Relaxed structures from a DFT study of a regular Hf-O bond near the interface of amorphous HfO2 on amorphous SiO2

They can include metastable forms and reference structures, such as a clean host or a free molecule. Learned potentials proposed many of the starting structures, and made any amorphous part.

A reaction's end (H2Hf40O150Si35), relaxed in r2SCAN:
227
Lattice="11 0 0 0 11 0 0 0 24.3671" pbc="T T T"
O 7.031 3.701 0.074
Si 7.982 2.379 0.188
Hf 8.043 7.36 0.158
Hf 3.326 10.769 0.217
O 1.213 3.265 0.565
O 0.819 8.737 0.596
O 7.007 1.267 0.924
Hf 4.337 7.604 0.899
O 9.3 2.803 1.08
Hf 10.598 4.608 1.151
O 6.25 8.016 1.225
O 1.651 0.273 1.266
O 9.039 8.72 1.407
Hf 10.823 10.42 1.402
O 8.722 5.833 1.494
Hf 7.254 10.09 1.478
O 3.986 0.901 1.868
O 3.458 9.288 1.866
O 8.995 0.149 1.976
Hf 2.231 2.104 2.072
O 0.661 5.858 2.278
O 4.152 3.383 2.522
O 3.443 6.71 2.469
Hf 5.647 1.96 2.699
O 0.148 1.363 2.896
O 5.829 10.799 2.927
O 7.369 3.019 2.972
O 0.195 9.142 3.015
Hf 9.231 1.882 3.106
O 9.813 4.12 3.228
Hf 7.902 4.973 3.212
Hf 1.62 7.63 3.207
O 7.532 9.136 3.301
O 1.495 3.442 3.409
Hf 9.328 8.285 3.412
Hf 3.72 10.457 3.495
O 5.98 5.508 3.625
Hf 4.011 5.096 3.671
O 2.537 1.006 3.922
Hf 0.389 4.976 4.33
O 8.343 6.667 4.337
O 8.168 0.593 4.359
O 10.91 7.092 4.389
O 2.752 8.755 4.45
O 5.353 1.694 4.632
O 2.191 5.976 4.583
Hf 6.664 10.101 4.846
Hf 1.118 1.959 5.008
O 10.001 2.311 5.162
O 4.674 10.18 5.219
O 3.877 3.881 5.313
O 9.272 9.093 5.314
O 7.643 4.42 5.439
O 6.142 8.171 5.441
O 4.482 6.283 5.566
O 0.289 0.149 5.718
Hf 6.546 6.222 5.699
O 1.276 3.866 5.821
O 10.181 5.287 6.026
Hf 9.203 0.325 6.068
Hf 4.116 8.366 6.12
Hf 9.831 7.291 6.21
Hf 4.447 2.202 6.341
O 2.422 1.637 6.627
Hf 9.083 3.606 6.567
Hf 2.757 5.147 6.579
O 7.291 10.641 6.691
O 8.373 1.823 7.135
O 8.051 6.792 7.06
O 0.473 8.021 7.098
Hf 0.812 10.058 7.277
O 3.162 7.015 7.441
O 2.766 9.709 7.353
O 4.878 0.559 7.528
O 5.919 2.886 7.585
O 9.778 10.323 7.778
O 3.425 3.684 7.938
O 5.08 8.74 7.883
O 0.003 3.032 8.007
O 1.259 5.497 8.014
O 5.837 5.768 8.062
Hf 6.768 0.974 8.213
Hf 1.827 2.24 8.512
O 8.797 4.236 8.476
O 0.882 0.454 8.741
Hf 1.683 7.399 8.779
Hf 7.794 6.03 8.947
Hf 4.031 10.336 8.942
Hf 5.118 4.006 9.232
Hf 10.825 4.628 9.221
O 9.795 6.494 9.229
Hf 4.912 7.371 9.33
O 3.327 1.264 9.506
O 0.411 8.911 9.52
O 8.407 1.12 9.621
O 6.108 10.433 9.567
O 3.19 8.484 9.669
Hf 10.07 10.828 9.737
O 6.947 7.603 9.796
O 3.803 5.787 9.91
O 5.962 2.203 10.049
O 6.878 4.623 10.187
O 1.384 3.543 10.277
O 1.078 6.263 10.475
Hf 7.994 2.913 10.569
O 9.08 9.279 10.67
O 9.829 3.778 10.905
Hf 10.412 7.662 10.868
O 3.992 3.644 11.005
Hf 7.063 9.358 10.982
O 10.655 1.042 11.134
O 5.143 8.321 11.296
O 3.957 10.585 11.261
Hf 4.21 1.671 11.384
Hf 2.606 5.079 11.439
H 1.469 9.902 11.389
H 1.203 10.529 11.675
Hf 0.261 2.682 11.915
O 8.961 6.643 11.865
O 7.324 10.9 12.149
Si 4.214 9.306 12.211
O 2.361 1.884 12.314
O 7.847 2.446 12.435
O 0.382 7.831 12.55
O 5.427 1.577 12.919
Si 6.993 1.196 13.045
O 1.057 4.388 12.997
O 3.508 5.923 12.986
O 7.277 8.22 12.978
O 2.949 8.705 13.018
Si 8.405 7.056 13.301
O 5.231 9.744 13.43
Si 1.873 1.46 13.836
O 0.339 1.919 13.78
O 2.063 10.9 14.048
O 7.723 5.862 14.143
Si 0.08 7.619 14.11
Si 6.188 8.672 14.158
O 9.681 4.19 14.264
O 9.474 7.798 14.276
Si 4.339 6.049 14.358
O 5.385 7.309 14.416
Si 2.333 9.368 14.378
Si 0.274 4.604 14.451
O 7.447 0.912 14.572
O 5.084 4.619 14.586
O 0.464 6.181 14.705
O 2.814 2.238 14.877
O 0.962 8.709 14.898
Si 8.422 4.777 15.133
O 7.071 9.379 15.315
O 3.404 9.268 15.582
O 7.243 3.819 15.735
O 3.482 6.297 15.731
O 0.719 3.903 15.835
Si 7.672 10.858 15.754
Si 5.624 3.924 15.954
O 4.968 2.468 16.266
O 9.217 10.917 16.265
Si 3.414 2.027 16.362
O 9.135 5.482 16.399
O 3.116 0.527 16.853
O 0.32 1.449 16.86
Si 3.365 9.957 17.042
O 6.831 0.292 17.057
Si 0.914 2.96 17.128
O 5.087 4.843 17.201
Si 4.219 6.229 17.183
O 2.519 2.93 17.373
O 5.343 7.37 17.426
Si 10.021 0.67 17.465
O 4.765 9.851 17.758
Si 8.953 5.739 17.975
O 2.352 9.126 17.989
O 9.161 1.823 18.248
O 7.645 6.583 18.231
Si 6.173 10.396 18.208
O 3.111 6.527 18.328
O 0.182 3.481 18.485
O 10.226 6.559 18.515
Si 6.454 7.546 18.591
O 7.026 9.063 18.563
O 10.393 10.593 18.62
O 8.731 4.354 18.766
Si 2.603 7.912 19.045
Si 9.705 3.118 19.073
O 5.979 0.298 19.511
O 1.23 7.612 19.775
Si 10.687 7.236 19.899
O 5.898 7.13 20.059
Si 9.897 10.21 20.12
O 3.652 8.405 20.194
O 9.873 8.6 20.239
O 8.421 10.78 20.434
Si 7.024 0.535 20.699
O 9.686 2.885 20.689
O 7.213 2.122 20.811
O 10.486 6.168 21.108
Si 4.722 7.57 21.085
O 10.902 10.892 21.196
Si 8.369 2.877 21.643
O 3.933 6.293 21.692
O 7.825 4.348 22.016
O 6.341 10.987 22.045
O 5.413 8.507 22.236
O 0.987 1.874 22.601
O 1.026 7.512 22.649
Si 0.423 0.336 22.652
O 5.206 4.239 22.651
Si 10.662 6.577 22.67
O 2.594 4.12 22.768
Si 3.877 5.152 22.861
Si 6.145 9.732 23.01
O 1.727 10.288 22.968
O 8.547 2.06 23.051
Si 6.689 4.645 23.148
O 9.417 7.446 23.152
Si 1.978 2.806 23.505
O 6.765 6.176 23.569
Si 1.592 8.686 23.57
O 10.772 5.325 23.701
O 3.194 8.621 23.845
O 7.514 9.34 23.784
O 10.445 0.039 23.874
O 3.115 1.798 24.079
O 3.928 5.926 24.271
O 5.28 10.259 24.297

A reaction's end (H2Hf40O150Si35), relaxed in r2SCAN:
227
Lattice="11 0 0 0 11 0 0 0 24.3671" pbc="T T T"
O 7.072 3.684 0.085
Si 8.031 2.363 0.188
Hf 8.049 7.343 0.179
Hf 3.354 10.764 0.197
O 1.249 3.253 0.566
O 0.9 8.713 0.677
O 7.047 1.247 0.893
Hf 4.358 7.593 0.877
O 9.342 2.775 1.094
Hf 10.613 4.574 1.155
O 6.267 8.017 1.22
O 1.678 0.287 1.269
O 9.059 8.699 1.415
O 8.736 5.798 1.485
Hf 7.282 10.091 1.47
Hf 10.855 10.433 1.452
O 3.545 9.311 1.811
O 4.016 0.906 1.851
O 9.011 0.138 2.012
Hf 2.267 2.112 2.089
O 0.645 5.852 2.29
O 3.438 6.699 2.431
O 4.143 3.38 2.498
Hf 5.666 1.962 2.677
O 5.888 10.834 2.924
O 0.155 1.297 2.95
O 7.399 2.983 2.973
O 0.186 9.145 3.047
Hf 9.244 1.856 3.163
O 9.825 4.098 3.239
Hf 7.921 4.946 3.201
Hf 1.592 7.616 3.161
O 7.538 9.129 3.291
O 1.474 3.428 3.405
Hf 9.322 8.271 3.424
Hf 3.764 10.454 3.463
Hf 4.013 5.102 3.638
O 5.991 5.465 3.599
O 2.568 1 3.931
Hf 0.379 4.968 4.348
O 8.338 6.644 4.304
O 2.826 8.717 4.32
O 8.221 0.568 4.43
O 10.918 7.103 4.422
O 5.356 1.732 4.609
O 2.185 5.979 4.569
Hf 6.721 10.083 4.864
Hf 1.12 1.911 5.022
O 10.018 2.313 5.197
O 4.735 10.149 5.16
O 3.837 3.886 5.273
O 9.236 9.084 5.327
O 6.181 8.14 5.409
O 7.684 4.407 5.452
O 4.501 6.246 5.531
Hf 6.582 6.204 5.671
O 1.279 3.852 5.824
O 0.323 0.158 5.864
Hf 4.118 8.32 6.003
O 10.189 5.32 6.057
Hf 9.249 0.278 6.159
Hf 4.451 2.256 6.302
Hf 9.879 7.338 6.257
Hf 9.128 3.603 6.622
Hf 2.746 5.16 6.55
O 2.434 1.641 6.658
O 7.289 10.636 6.749
O 2.801 9.659 6.98
O 8.065 6.806 7.055
O 8.404 1.811 7.198
O 0.5 8.057 7.185
O 4.892 0.596 7.423
O 3.171 7.003 7.431
Hf 0.895 10.12 7.515
O 5.923 2.915 7.57
O 5.072 8.745 7.797
O 9.764 10.195 7.827
O 3.439 3.731 7.913
O 10.956 3.196 7.958
O 5.828 5.789 8.044
O 1.272 5.489 8.059
Hf 6.728 1.002 8.207
Hf 1.78 2.321 8.485
O 8.737 4.263 8.542
Hf 3.887 10.314 8.623
O 0.51 0.793 8.703
Hf 1.673 7.363 8.794
Hf 7.776 6.09 8.94
H 2.088 10.437 8.956
Hf 5.095 4.072 9.201
O 9.781 6.542 9.237
Hf 10.784 4.671 9.267
Hf 4.865 7.395 9.254
O 3.287 1.284 9.484
O 3.178 8.491 9.584
O 0.428 8.97 9.598
O 8.339 1.17 9.689
O 5.914 10.524 9.673
O 6.867 7.64 9.794
Hf 9.928 10.894 9.766
O 3.762 5.809 9.909
O 5.928 2.275 10.019
O 6.824 4.71 10.215
O 1.368 3.541 10.267
O 1.038 6.289 10.537
Hf 7.929 3.006 10.57
O 8.959 9.264 10.608
O 9.835 3.665 10.902
Hf 10.378 7.753 10.874
O 3.982 3.661 11.016
Hf 6.953 9.384 10.977
O 10.795 0.79 11.271
Hf 4.211 1.716 11.272
O 5.026 8.349 11.301
Hf 2.559 5.074 11.448
H 2.554 10.527 11.408
O 3.522 10.512 11.482
Hf 0.274 2.558 11.878
O 8.98 6.636 11.886
O 7.38 10.866 12.187
O 2.371 1.852 12.3
Si 4.103 9.181 12.321
O 7.776 2.465 12.42
O 0.284 8.078 12.576
O 5.394 1.468 12.816
O 1.026 4.333 12.93
Si 6.974 1.179 13.019
O 3.477 5.894 12.998
O 7.219 8.192 12.953
O 2.887 8.565 13.167
Si 8.367 7.048 13.298
O 5.178 9.733 13.418
Si 1.872 1.412 13.819
O 0.354 1.925 13.785
O 1.965 10.822 13.951
O 7.688 5.852 14.144
Si 10.999 7.674 14.106
Si 6.165 8.668 14.149
O 9.638 4.169 14.239
O 9.395 7.806 14.307
Si 0.232 4.594 14.368
Si 4.305 6.043 14.371
O 5.339 7.319 14.415
O 0.413 6.186 14.531
Si 2.243 9.339 14.467
O 7.389 0.948 14.569
O 5.059 4.62 14.609
O 2.837 2.119 14.879
O 0.886 8.676 15.011
Si 8.403 4.772 15.13
O 7.044 9.402 15.284
O 3.332 9.343 15.649
O 3.453 6.306 15.744
Si 7.631 10.885 15.741
O 7.223 3.83 15.758
O 0.715 3.945 15.766
Si 5.605 3.935 15.981
O 4.943 2.484 16.298
O 9.173 10.945 16.266
Si 3.393 2.031 16.393
O 9.153 5.469 16.383
O 0.279 1.493 16.817
O 6.769 0.301 17.032
O 3.083 0.567 16.98
Si 0.874 3.009 17.071
Si 3.321 9.992 17.129
O 5.073 4.864 17.22
Si 4.205 6.248 17.192
O 2.477 2.988 17.327
O 5.33 7.394 17.405
Si 9.997 0.704 17.452
O 4.733 9.855 17.816
Si 8.95 5.758 17.955
O 2.316 9.144 18.062
O 9.133 1.853 18.233
O 7.652 6.632 18.154
Si 6.152 10.418 18.215
O 3.106 6.545 18.342
O 0.134 3.536 18.42
O 10.226 6.558 18.518
Si 6.452 7.568 18.562
O 7.015 9.089 18.551
O 10.41 10.641 18.609
O 8.688 4.385 18.76
Si 9.676 3.154 19.049
Si 2.598 7.911 19.091
O 5.99 0.341 19.504
O 1.232 7.583 19.82
Si 10.68 7.234 19.908
O 5.911 7.129 20.027
Si 9.914 10.226 20.106
O 3.661 8.393 20.226
O 9.88 8.615 20.205
O 8.438 10.802 20.398
Si 7.045 0.552 20.69
O 9.696 2.918 20.663
O 7.233 2.136 20.828
O 10.468 6.173 21.119
Si 4.753 7.55 21.085
O 10.903 10.88 21.213
Si 8.398 2.894 21.645
O 3.978 6.258 21.677
O 7.843 4.358 22.029
O 6.377 10.968 22.024
O 5.459 8.482 22.228
O 0.98 1.85 22.624
Si 0.418 0.31 22.679
O 2.607 4.097 22.749
O 5.226 4.205 22.672
Si 10.655 6.559 22.687
O 1.014 7.497 22.694
Si 3.895 5.124 22.855
O 8.607 2.073 23.045
Si 6.18 9.721 22.998
O 1.72 10.261 22.994
Si 6.705 4.63 23.168
O 9.412 7.429 23.162
Si 1.998 2.785 23.5
O 6.759 6.159 23.596
Si 1.609 8.662 23.608
O 10.768 5.295 23.703
O 3.22 8.599 23.816
O 7.541 9.331 23.783
O 10.448 10.997 23.904
O 3.148 1.779 24.04
O 3.929 5.907 24.258
O 5.302 10.267 24.262

A reaction's end (H2Hf40O150Si35), relaxed in HSE06:
227
Lattice="11 0 0 0 11 0 0 0 24.3671" pbc="T T T"
O 7.014 3.691 0.069
Si 7.973 2.38 0.188
Hf 8.034 7.358 0.154
Hf 3.326 10.772 0.217
O 1.197 3.268 0.558
O 0.805 8.754 0.574
O 7.008 1.269 0.932
Hf 4.329 7.605 0.892
O 9.288 2.811 1.075
Hf 10.588 4.618 1.144
O 6.24 8.022 1.212
O 1.658 0.268 1.275
O 9.019 8.716 1.406
Hf 10.828 10.424 1.392
O 8.721 5.833 1.498
Hf 7.254 10.089 1.478
O 3.987 0.908 1.869
O 3.476 9.298 1.855
O 8.998 0.146 1.968
Hf 2.229 2.105 2.065
O 0.658 5.853 2.281
O 4.154 3.392 2.53
O 3.44 6.712 2.465
Hf 5.642 1.964 2.703
O 0.143 1.358 2.891
O 5.829 10.806 2.928
O 7.368 3.019 2.974
O 0.192 9.127 2.995
Hf 9.23 1.877 3.095
O 9.813 4.117 3.219
Hf 7.905 4.966 3.218
Hf 1.618 7.621 3.215
O 7.529 9.145 3.302
O 1.487 3.434 3.406
Hf 9.325 8.292 3.411
Hf 3.718 10.461 3.489
O 5.987 5.515 3.627
Hf 4.018 5.104 3.676
O 2.534 1.01 3.914
Hf 0.392 4.971 4.317
O 8.34 6.676 4.334
O 8.175 0.593 4.355
O 10.909 7.09 4.383
O 2.754 8.757 4.438
O 5.342 1.694 4.632
O 2.193 5.974 4.58
Hf 6.661 10.11 4.843
Hf 1.117 1.958 5.002
O 9.999 2.313 5.158
O 4.67 10.175 5.207
O 3.884 3.892 5.319
O 9.282 9.088 5.312
O 7.651 4.431 5.429
O 6.141 8.183 5.449
O 4.488 6.292 5.56
O 0.286 0.159 5.724
Hf 6.555 6.239 5.683
O 1.278 3.866 5.812
O 10.185 5.286 6.007
Hf 9.2 0.337 6.07
Hf 4.115 8.371 6.12
Hf 9.832 7.286 6.199
Hf 4.443 2.208 6.343
O 2.422 1.645 6.626
Hf 9.087 3.615 6.561
Hf 2.755 5.146 6.577
O 7.295 10.658 6.683
O 8.373 1.835 7.134
O 8.057 6.781 7.057
O 0.467 8.026 7.094
Hf 0.805 10.061 7.277
O 3.167 7.01 7.438
O 2.759 9.701 7.353
O 4.878 0.563 7.528
O 5.914 2.886 7.59
O 9.783 10.338 7.777
O 3.427 3.685 7.938
O 5.072 8.743 7.884
O 0.018 3.04 8.019
O 1.259 5.506 8.008
O 5.839 5.77 8.082
Hf 6.765 0.98 8.214
Hf 1.833 2.242 8.514
O 8.816 4.254 8.465
O 0.887 0.456 8.738
Hf 1.685 7.405 8.768
Hf 7.797 6.029 8.949
Hf 4.03 10.334 8.938
Hf 5.123 4.008 9.236
Hf 10.833 4.636 9.228
O 9.797 6.496 9.243
Hf 4.913 7.371 9.328
O 3.331 1.264 9.511
O 0.413 8.913 9.514
O 8.406 1.121 9.617
O 6.103 10.438 9.565
O 3.193 8.481 9.663
Hf 10.075 10.837 9.736
O 6.944 7.606 9.791
O 3.819 5.785 9.925
O 5.967 2.208 10.05
O 6.893 4.614 10.18
O 1.39 3.554 10.288
O 1.087 6.268 10.464
Hf 7.999 2.906 10.575
O 9.087 9.286 10.664
O 9.835 3.769 10.9
Hf 10.416 7.668 10.868
O 3.993 3.641 11.006
Hf 7.066 9.357 10.973
O 10.665 1.051 11.127
O 5.144 8.334 11.292
O 3.946 10.586 11.263
Hf 4.209 1.671 11.387
Hf 2.616 5.085 11.44
H 1.43 9.884 11.449
H 1.108 10.489 11.729
Hf 0.27 2.685 11.919
O 8.958 6.652 11.853
O 7.326 10.892 12.145
Si 4.214 9.311 12.213
O 2.365 1.888 12.331
O 7.855 2.432 12.434
O 0.388 7.789 12.553
O 5.437 1.568 12.911
Si 6.999 1.186 13.041
O 1.044 4.387 13.011
O 3.513 5.916 12.997
O 7.278 8.216 12.968
O 2.949 8.718 13.022
Si 8.405 7.052 13.289
O 5.233 9.738 13.43
Si 1.867 1.46 13.847
O 0.34 1.927 13.783
O 7.726 5.853 14.122
Si 0.079 7.601 14.111
Si 6.196 8.667 14.148
O 2.036 10.899 14.052
O 9.677 4.189 14.301
O 9.474 7.786 14.263
Si 4.348 6.049 14.365
O 5.394 7.307 14.41
Si 2.32 9.372 14.379
Si 0.271 4.597 14.469
O 7.459 0.901 14.564
O 5.086 4.62 14.598
O 0.458 6.172 14.726
O 2.81 2.218 14.896
O 0.954 8.7 14.888
Si 8.412 4.791 15.142
O 7.086 9.372 15.297
O 3.38 9.282 15.589
O 7.239 3.83 15.743
O 3.505 6.306 15.742
Si 7.68 10.848 15.743
O 0.719 3.899 15.853
Si 5.622 3.923 15.963
O 4.967 2.47 16.269
O 9.22 10.915 16.266
Si 3.418 2.023 16.377
O 9.091 5.532 16.401
O 3.136 0.529 16.885
O 0.324 1.445 16.86
O 6.825 0.271 17.036
Si 0.919 2.95 17.139
Si 3.362 9.957 17.052
O 5.083 4.83 17.212
Si 4.242 6.228 17.19
O 2.521 2.924 17.384
O 5.39 7.341 17.428
Si 10.027 0.666 17.462
O 4.771 9.819 17.747
Si 8.961 5.743 17.986
O 2.354 9.135 18.006
O 9.169 1.815 18.247
Si 6.173 10.382 18.192
O 3.14 6.547 18.331
O 7.675 6.584 18.326
O 0.193 3.457 18.502
O 10.248 6.545 18.515
Si 6.467 7.544 18.615
O 7.03 9.061 18.564
O 10.404 10.593 18.616
O 8.749 4.34 18.738
Si 9.71 3.106 19.072
Si 2.611 7.917 19.053
O 5.985 0.296 19.485
O 1.241 7.593 19.771
Si 10.698 7.232 19.895
O 5.887 7.149 20.073
Si 9.906 10.209 20.112
O 3.643 8.411 20.213
O 9.895 8.602 20.225
O 8.428 10.772 20.418
Si 7.026 0.516 20.678
O 9.667 2.884 20.688
O 7.205 2.1 20.812
O 10.486 6.176 21.11
Si 4.71 7.57 21.096
O 10.901 10.895 21.192
Si 8.352 2.866 21.641
O 3.925 6.287 21.687
O 7.801 4.333 22.01
O 6.338 10.949 22.01
O 5.398 8.488 22.261
Si 0.432 0.344 22.642
O 1 1.877 22.587
O 1.014 7.531 22.641
O 5.194 4.237 22.652
Si 10.655 6.592 22.668
O 2.59 4.12 22.771
Si 3.869 5.152 22.858
Si 6.139 9.724 23.005
O 1.733 10.297 22.957
O 8.533 2.06 23.052
Si 6.676 4.635 23.146
O 9.404 7.448 23.146
Si 1.971 2.811 23.507
O 6.766 6.159 23.575
Si 1.584 8.701 23.558
O 10.771 5.348 23.705
O 3.18 8.629 23.85
O 7.504 9.338 23.784
O 10.462 0.057 23.868
O 3.098 1.81 24.103
O 3.92 5.931 24.262
O 5.275 10.278 24.275

A reaction's end (H2Hf40O150Si35), relaxed in HSE06:
227
Lattice="11 0 0 0 11 0 0 0 24.3671" pbc="T T T"
O 7.056 3.67 0.078
Si 8.022 2.361 0.186
Hf 8.038 7.338 0.173
Hf 3.354 10.767 0.199
O 1.231 3.258 0.561
O 0.888 8.736 0.653
O 7.049 1.245 0.902
Hf 4.348 7.594 0.868
O 9.33 2.781 1.087
Hf 10.599 4.585 1.148
O 6.255 8.018 1.204
O 1.688 0.286 1.28
O 9.036 8.69 1.414
Hf 10.864 10.438 1.443
O 8.733 5.795 1.489
Hf 7.283 10.089 1.47
O 3.559 9.32 1.8
O 4.021 0.911 1.851
O 9.016 0.132 2.002
Hf 2.274 2.119 2.079
O 0.641 5.848 2.292
O 3.434 6.7 2.427
O 4.143 3.386 2.505
Hf 5.663 1.963 2.684
O 0.15 1.29 2.949
O 5.887 10.838 2.925
O 7.398 2.982 2.974
O 0.182 9.129 3.026
Hf 9.243 1.85 3.151
O 9.825 4.094 3.23
Hf 7.923 4.937 3.211
Hf 1.591 7.606 3.17
O 7.535 9.134 3.29
O 1.469 3.421 3.4
Hf 9.318 8.276 3.421
Hf 3.76 10.458 3.456
Hf 4.019 5.109 3.644
O 5.997 5.469 3.603
O 2.567 1.007 3.921
Hf 0.382 4.962 4.335
O 8.335 6.651 4.301
O 2.825 8.721 4.308
O 8.226 0.565 4.422
O 10.916 7.101 4.415
O 5.344 1.734 4.61
O 2.186 5.978 4.567
Hf 6.717 10.088 4.859
Hf 1.118 1.911 5.013
O 4.731 10.142 5.148
O 10.017 2.313 5.19
O 3.842 3.898 5.281
O 9.243 9.079 5.324
O 7.693 4.417 5.443
O 6.179 8.149 5.412
O 4.505 6.254 5.525
Hf 6.589 6.217 5.657
O 1.279 3.853 5.812
O 0.319 0.168 5.865
O 10.193 5.318 6.041
Hf 4.115 8.323 6
Hf 9.245 0.289 6.156
Hf 9.878 7.332 6.247
Hf 4.444 2.261 6.306
Hf 9.137 3.608 6.617
Hf 2.741 5.16 6.551
O 2.431 1.649 6.659
O 7.293 10.65 6.738
O 2.794 9.65 6.978
O 8.069 6.796 7.054
O 8.401 1.823 7.191
O 0.49 8.062 7.184
O 4.892 0.599 7.418
O 3.172 6.998 7.43
Hf 0.889 10.125 7.509
O 5.912 2.914 7.578
O 5.064 8.745 7.792
O 9.768 10.216 7.826
O 3.435 3.732 7.917
O 10.969 3.202 7.964
O 1.267 5.5 8.053
O 5.825 5.791 8.062
Hf 6.726 1.006 8.204
Hf 1.784 2.32 8.492
O 8.752 4.277 8.531
Hf 3.888 10.313 8.611
O 0.517 0.792 8.709
Hf 1.673 7.372 8.786
Hf 7.775 6.086 8.94
H 2.087 10.443 8.948
Hf 5.096 4.073 9.206
Hf 10.789 4.678 9.27
O 9.777 6.541 9.251
Hf 4.863 7.397 9.252
O 3.292 1.282 9.496
O 3.182 8.496 9.578
O 0.427 8.97 9.595
O 8.336 1.172 9.68
O 5.924 10.521 9.651
O 6.859 7.638 9.793
Hf 9.936 10.904 9.768
O 3.773 5.812 9.922
O 5.926 2.277 10.027
O 6.835 4.699 10.208
O 1.368 3.551 10.275
O 1.044 6.294 10.526
Hf 7.931 2.997 10.576
O 8.967 9.273 10.607
O 9.834 3.666 10.896
Hf 10.38 7.756 10.875
O 3.976 3.665 11.018
Hf 6.956 9.385 10.961
O 10.781 0.815 11.273
Hf 4.21 1.724 11.284
O 5.028 8.378 11.307
Hf 2.565 5.086 11.452
H 2.564 10.549 11.47
O 3.53 10.526 11.515
Hf 0.274 2.574 11.885
O 8.975 6.644 11.878
O 7.359 10.862 12.178
O 2.367 1.86 12.318
Si 4.113 9.195 12.343
O 7.784 2.451 12.419
O 0.29 8.044 12.581
O 5.401 1.476 12.821
O 1.017 4.344 12.939
O 7.221 8.191 12.948
Si 6.975 1.173 13.018
O 3.483 5.897 13.008
O 2.892 8.579 13.179
Si 8.365 7.045 13.289
O 5.182 9.731 13.446
Si 1.853 1.406 13.826
O 0.349 1.949 13.793
O 1.895 10.813 13.916
O 7.69 5.845 14.126
Si 10.995 7.657 14.109
Si 6.18 8.664 14.15
O 9.634 4.17 14.261
O 9.393 7.796 14.298
Si 0.228 4.588 14.383
Si 4.314 6.048 14.377
O 5.354 7.317 14.415
Si 2.214 9.351 14.461
O 7.406 0.932 14.56
O 5.056 4.622 14.616
O 0.405 6.177 14.557
O 2.829 2.054 14.908
O 0.874 8.664 15.01
Si 8.395 4.781 15.134
O 7.072 9.391 15.276
O 3.288 9.404 15.65
Si 7.651 10.874 15.732
O 7.218 3.836 15.755
O 0.71 3.941 15.78
O 3.477 6.319 15.754
Si 5.603 3.932 15.982
O 4.941 2.482 16.293
O 9.189 10.945 16.262
Si 3.397 2.023 16.416
O 9.119 5.501 16.384
O 0.293 1.49 16.821
O 6.782 0.282 17.019
O 3.108 0.585 17.065
Si 0.881 3.004 17.08
Si 3.32 10.004 17.145
O 5.07 4.848 17.225
Si 4.226 6.243 17.199
O 2.483 2.999 17.327
Si 10.011 0.701 17.448
O 5.372 7.361 17.415
O 4.753 9.819 17.773
Si 8.963 5.755 17.964
O 2.33 9.147 18.08
O 9.147 1.845 18.23
O 7.682 6.628 18.235
Si 6.158 10.399 18.194
O 3.132 6.554 18.345
O 0.149 3.516 18.437
O 10.249 6.543 18.516
Si 6.468 7.561 18.587
O 7.021 9.081 18.554
O 10.424 10.64 18.604
O 8.709 4.37 18.741
Si 9.686 3.141 19.05
Si 2.611 7.908 19.098
O 5.993 0.33 19.477
O 1.248 7.561 19.815
Si 10.695 7.228 19.902
O 5.911 7.139 20.046
Si 9.925 10.225 20.096
O 3.661 8.392 20.241
O 9.908 8.616 20.19
O 8.444 10.788 20.379
Si 7.045 0.526 20.666
O 9.68 2.909 20.663
O 7.227 2.107 20.824
O 10.47 6.181 21.119
Si 4.748 7.544 21.097
O 10.901 10.886 21.209
Si 8.381 2.876 21.641
O 3.974 6.247 21.67
O 7.818 4.336 22.019
O 6.373 10.924 21.985
O 5.446 8.458 22.255
O 0.993 1.854 22.61
Si 0.427 0.319 22.668
O 5.213 4.199 22.673
Si 10.647 6.575 22.684
O 0.999 7.521 22.684
O 2.602 4.097 22.752
Si 3.888 5.121 22.852
O 8.591 2.067 23.045
Si 6.173 9.71 22.992
O 1.728 10.273 22.98
Si 6.693 4.615 23.163
O 9.396 7.431 23.153
Si 1.989 2.792 23.503
O 6.761 6.138 23.598
Si 1.602 8.68 23.594
O 10.768 5.321 23.706
O 3.207 8.607 23.819
O 7.53 9.328 23.783
O 10.467 0.015 23.898
O 3.131 1.796 24.071
O 3.923 5.912 24.247
O 5.295 10.284 24.237
